Relaxed crystal structures

KCuFeSe2 (P21/c), relaxed in r2SCAN:
{"group": "P2_1/c", "cell": {"a": 7.493, "b": 5.592, "c": 11.283, "beta": 112.11}, "sites": [["K", "4e", 0.504, 0.7472, 0.1259], ["Fe", "4e", -0.0006, -0.0006, 0.118], ["Cu", "4e", 0.0005, -0.0001, 0.3775], ["Se", "4e", 0.2198, 0.2487, 0.0552], ["Se", "4e", 0.2077, 0.7493, 0.3018]]}

CuFeS2 (P21/c), relaxed in r2SCAN:
{"group": "P2_1/c", "cell": {"a": 6.213, "b": 7.434, "c": 6.397, "beta": 89.54}, "sites": [["Fe", "4e", 0.142, 0.1268, 0.9208], ["Cu", "4e", 0.6433, 0.1242, 0.5864], ["S", "4e", 0.778, 0.131, 0.9158], ["S", "4e", 0.2736, 0.1346, 0.5947]]}

CuFeS2 (P-1), relaxed in r2SCAN:
{"group": "P-1", "cell": {"a": 7.198, "b": 7.459, "c": 6.402, "alpha": 89.68, "beta": 62.96, "gamma": 74.64}, "sites": [["Fe", "2i", 0.141, 0.0893, 0.8408], ["Fe", "2i", 0.1327, 0.3335, 0.3507], ["Cu", "2i", 0.3646, 0.7929, 0.2262], ["Cu", "2i", 0.3488, 0.5318, 0.7372], ["S", "2i", 0.2305, 0.8114, 0.9626], ["S", "2i", 0.2424, 0.5621, 0.4519], ["S", "2i", 0.2533, 0.0667, 0.4587], ["S", "2i", 0.263, 0.2988, 0.9581]]}

LiCuFe2S4 (P-1), relaxed in r2SCAN:
{"group": "P-1", "cell": {"a": 7.138, "b": 7.601, "c": 6.515, "alpha": 90.2, "beta": 62.76, "gamma": 77.13}, "sites": [["Fe", "2i", 0.144, 0.0912, 0.8415], ["Fe", "2i", 0.1375, 0.3345, 0.3554], ["Cu", "2i", 0.3608, 0.8118, 0.2336], ["Li", "2i", 0.3361, 0.5452, 0.7572], ["S", "2i", 0.2229, 0.8309, 0.9781], ["S", "2i", 0.2355, 0.577, 0.4487], ["S", "2i", 0.26, 0.077, 0.4622], ["S", "2i", 0.2675, 0.2933, 0.9694]]}

NaCuFe2S4 (P-1), relaxed in r2SCAN:
{"group": "P-1", "cell": {"a": 7.194, "b": 7.93, "c": 6.707, "alpha": 91.17, "beta": 61.06, "gamma": 77.55}, "sites": [["Fe", "2i", 0.1449, 0.0855, 0.8402], ["Fe", "2i", 0.139, 0.3309, 0.3655], ["Cu", "2i", 0.3638, 0.8274, 0.2298], ["Na", "2i", 0.2941, 0.5463, 0.7724], ["S", "2i", 0.2225, 0.8497, 0.9886], ["S", "2i", 0.2343, 0.5829, 0.41], ["S", "2i", 0.2663, 0.0829, 0.4641], ["S", "2i", 0.257, 0.2739, 0.9882]]}

BaFeCuAs2 (P21/c), relaxed in r2SCAN:
{"group": "P2_1/c", "cell": {"a": 7.108, "b": 5.773, "c": 11.416, "beta": 113.58}, "sites": [["Ba", "4e", 0.5, 0.7449, 0.1248], ["Fe", "4e", 0.0002, -0.0004, 0.1274], ["Cu", "4e", 0.0006, -0.0012, 0.3777], ["As", "4e", 0.2096, 0.234, 0.0522], ["As", "4e", 0.2084, 0.7483, 0.3017]]}

NaCuFe2S4 (P-1), relaxed in r2SCAN:
{"group": "P-1", "cell": {"a": 7.577, "b": 7.446, "c": 6.563, "alpha": 90.23, "beta": 61.66, "gamma": 77.65}, "sites": [["Fe", "2i", 0.1386, 0.0967, 0.8539], ["Fe", "2i", 0.1322, 0.336, 0.3454], ["Cu", "2i", 0.3539, 0.8082, 0.2036], ["Na", "2i", 0.5001, 0.285, 0.4698], ["S", "2i", 0.2063, 0.8218, 0.974], ["S", "2i", 0.2165, 0.5831, 0.4457], ["S", "2i", 0.2467, 0.0729, 0.4665], ["S", "2i", 0.289, 0.2848, 0.9567]]}

LiCuFe2S4 (P-1), relaxed in r2SCAN:
{"group": "P-1", "cell": {"a": 7.299, "b": 7.404, "c": 6.404, "alpha": 90.35, "beta": 61.73, "gamma": 77.19}, "sites": [["Fe", "2i", 0.1342, 0.1011, 0.8518], ["Fe", "2i", 0.1329, 0.3423, 0.3375], ["Cu", "2i", 0.3589, 0.8028, 0.2129], ["Li", "2i", 0.4886, 0.2847, 0.4673], ["S", "2i", 0.2264, 0.8211, 0.9559], ["S", "2i", 0.2306, 0.5759, 0.4535], ["S", "2i", 0.2556, 0.0788, 0.4558], ["S", "2i", 0.2766, 0.3053, 0.9438]]}
